Relaxed crystal structures

ScTi4N4 (I4/m), relaxed in r2SCAN:
{"group": "I4/m", "cell": {"a": 6.833, "c": 4.212}, "sites": [["Ti", "8h", 0.1816, 0.3869, 0], ["Sc", "2a", 0, 0, 0], ["N", "8h", 0.1022, 0.6952, 0]]}

ZrTi3N3 (R3m), relaxed in r2SCAN:
{"group": "R3m", "cell": {"a": 3.069, "c": 29.742}, "sites": [["Ti", "3a", 0, 0, 0], ["N", "3a", 0, 0, 0.3701], ["Zr", "3a", 0, 0, 0.7496], ["N", "3a", 0, 0, 0.1304], ["Ti", "3a", 0, 0, 0.5055], ["N", "3a", 0, 0, 0.8784], ["Ti", "3a", 0, 0, 0.2491]]}
